Relaxed structures from a DFT study of the aqueous cleavage of the Si-N bond of Si(NHSiH3)F2-NHSiH3 (a cluster model of silicon nitride) by HF; 3 further explicit waters

They can include metastable forms and fragments. Learned potentials proposed many of the starting structures.

The reactants' complex (3 F, 15 H, 2 N, 3 O and 3 Si atoms, singlet), relaxed in B3LYP-D4 in a continuum of water:
26
pbc="F F F"
F 1.049 -0.125 2.049
Si 1.421 0.549 0.634
F 2.589 1.58 1.045
N 1.954 -0.723 -0.361
Si 2.423 -0.647 -2.053
N 0.18 1.453 -0.051
Si -0.155 3.163 -0.042
F -2 -0.368 -1.242
O -0.682 -2.238 -0.542
O -2.77 0.11 1.422
O -1.543 -2.294 1.986
H 2.408 -1.487 0.153
H 1.998 -1.896 -2.728
H 3.891 -0.499 -2.199
H 1.737 0.521 -2.646
H -0.517 0.897 -0.562
H 0.634 3.79 1.042
H 0.205 3.799 -1.335
H -1.604 3.372 0.193
H -1.428 -1.205 -0.971
H -0.962 -2.368 0.411
H 0.237 -1.9 -0.496
H -2.583 0.076 0.462
H -2.228 0.845 1.749
H -2.216 -2.964 2.181
H -2.037 -1.441 1.904

The products' complex (3 F, 15 H, 2 N, 3 O and 3 Si atoms, singlet), relaxed in B3LYP-D4 in a continuum of water:
26
pbc="F F F"
F 0.577 1.012 -1.568
Si 0.043 2.047 -0.397
F -1.393 1.062 -0.286
N 0.404 1.652 1.257
Si -0.719 1.005 2.419
N -1.118 -1.562 -1.153
Si -0.287 -1.668 -2.778
F 1.47 2.966 -0.559
O -0.922 3.307 -0.908
O 0.536 -2.764 0.714
O 2.219 -0.637 0.937
H 1.162 2.203 1.662
H -1.991 1.766 2.505
H -0.049 1.079 3.744
H -1.044 -0.414 2.142
H 1.173 -2.02 0.87
H -0.628 -3.012 -3.284
H -0.85 -0.604 -3.624
H 1.156 -1.532 -2.525
H -2.051 -1.994 -1.159
H 1.64 0.154 1.045
H -0.428 4.117 -1.101
H 0.096 -2.903 1.566
H -0.554 -2.053 -0.402
H 2.802 -0.627 1.711
H -1.245 -0.58 -0.83

An intermediate (3 F, 15 H, 2 N, 3 O and 3 Si atoms, singlet), relaxed in B3LYP-D4 in a continuum of water:
26
pbc="F F F"
F 2.885 0.239 1.127
Si 1.336 0.471 0.658
F 1.419 2.099 1.079
N 0.875 0.83 -0.944
Si 0.592 2.406 -1.621
N 1.243 -1.458 0.331
Si 1.239 -2.571 1.754
F 0.238 0.208 1.866
O -2.19 1.634 1.233
O -2.628 0.295 -1.139
O -1.177 -2.021 -1.054
H 0.674 0.058 -1.577
H 1.814 3.248 -1.627
H 0.163 2.189 -3.025
H -0.476 3.153 -0.912
H 0.371 -1.657 -0.217
H -0.157 -2.672 2.218
H 1.736 -3.884 1.288
H 2.124 -2.017 2.795
H 2.014 -1.705 -0.302
H -1.846 2.512 1.005
H -1.433 1.177 1.64
H -2.5 0.787 -0.292
H -3.583 0.145 -1.202
H -1.012 -2.273 -1.974
H -1.72 -1.193 -1.108

An intermediate (3 F, 15 H, 2 N, 3 O and 3 Si atoms, singlet), relaxed in B3LYP-D4 in a continuum of water:
26
pbc="F F F"
F 0.415 -1.481 0.687
Si -0.964 -0.474 0.509
F -2.365 0.468 0.341
N -0.07 0.654 -0.526
Si -0.59 2.207 -1.043
N -1.551 -1.627 -0.954
Si -0.699 -1.423 -2.535
F -1.803 -1.498 1.571
O -0.493 0.486 2.078
O 2.987 -0.541 0.824
O 1.853 1.579 2.101
H 0.931 0.492 -0.614
H -0.946 3.137 0.066
H 0.53 2.831 -1.799
H -1.769 2.156 -1.948
H -2.559 -1.476 -1.083
H -1.137 -2.572 -3.367
H -1.145 -0.171 -3.166
H 0.755 -1.506 -2.321
H 2.131 -1.014 0.759
H -1.479 -2.602 -0.64
H -0.626 0.005 2.912
H 2.397 0.856 1.695
H 3.562 -1.122 1.345
H 0.424 0.933 2.112
H 2.207 1.704 2.995

An intermediate (3 F, 15 H, 2 N, 3 O and 3 Si atoms, singlet), relaxed in B3LYP-D4 in a continuum of water:
26
pbc="F F F"
F 1.371 0.892 1.703
Si 1.58 0.66 0.003
F 3.137 1.178 0.127
N 0.325 1.801 -0.304
Si -0.624 2.65 0.86
N 1.322 -1.074 0.219
Si 1.413 -1.873 1.775
F 1.823 0.414 -1.704
O -1.095 -1.522 -0.886
O -0.415 -0.373 -3.081
O -3.017 -0.289 0.297
H 0.106 1.99 -1.28
H -1.428 1.745 1.729
H 0.167 3.528 1.759
H -1.578 3.505 0.105
H 1.738 -1.628 -0.533
H 2.641 -1.555 2.544
H 0.224 -1.553 2.598
H 1.412 -3.333 1.496
H 0.46 -0.063 -2.76
H -1.854 -1.024 -0.411
H -0.217 -1.351 -0.374
H -0.939 -1.102 -1.809
H -0.224 -0.985 -3.81
H -3.639 -0.907 0.715
H -2.688 0.269 1.023

An intermediate (3 F, 15 H, 2 N, 3 O and 3 Si atoms, singlet), relaxed in B3LYP-D4 in a continuum of water:
26
pbc="F F F"
F 1.765 1.373 0.817
Si 0.483 0.267 0.91
F -0.841 -0.835 0.845
N 0.853 -0.186 -0.849
Si 2.603 -0.351 -1.329
N 1.167 -0.588 2.216
Si 0.584 -2.031 2.985
F -0.583 1.499 1.045
O -3.138 -0.532 -0.637
O -0.165 1.803 -2.462
O -2.8 1.92 -1.807
H 0.33 -1.033 -1.105
H 3.093 0.993 -1.68
H 2.605 -1.247 -2.504
H 3.332 -0.952 -0.199
H -2.978 2.596 -1.135
H 1.569 -2.378 4.041
H 0.483 -3.176 2.045
H -0.743 -1.847 3.624
H 2.049 -0.223 2.573
H 0.438 0.579 -1.465
H -2.967 1.056 -1.352
H -2.358 -0.67 -0.062
H 0.244 2.656 -2.248
H -1.124 1.907 -2.224
H -3.902 -0.598 -0.043
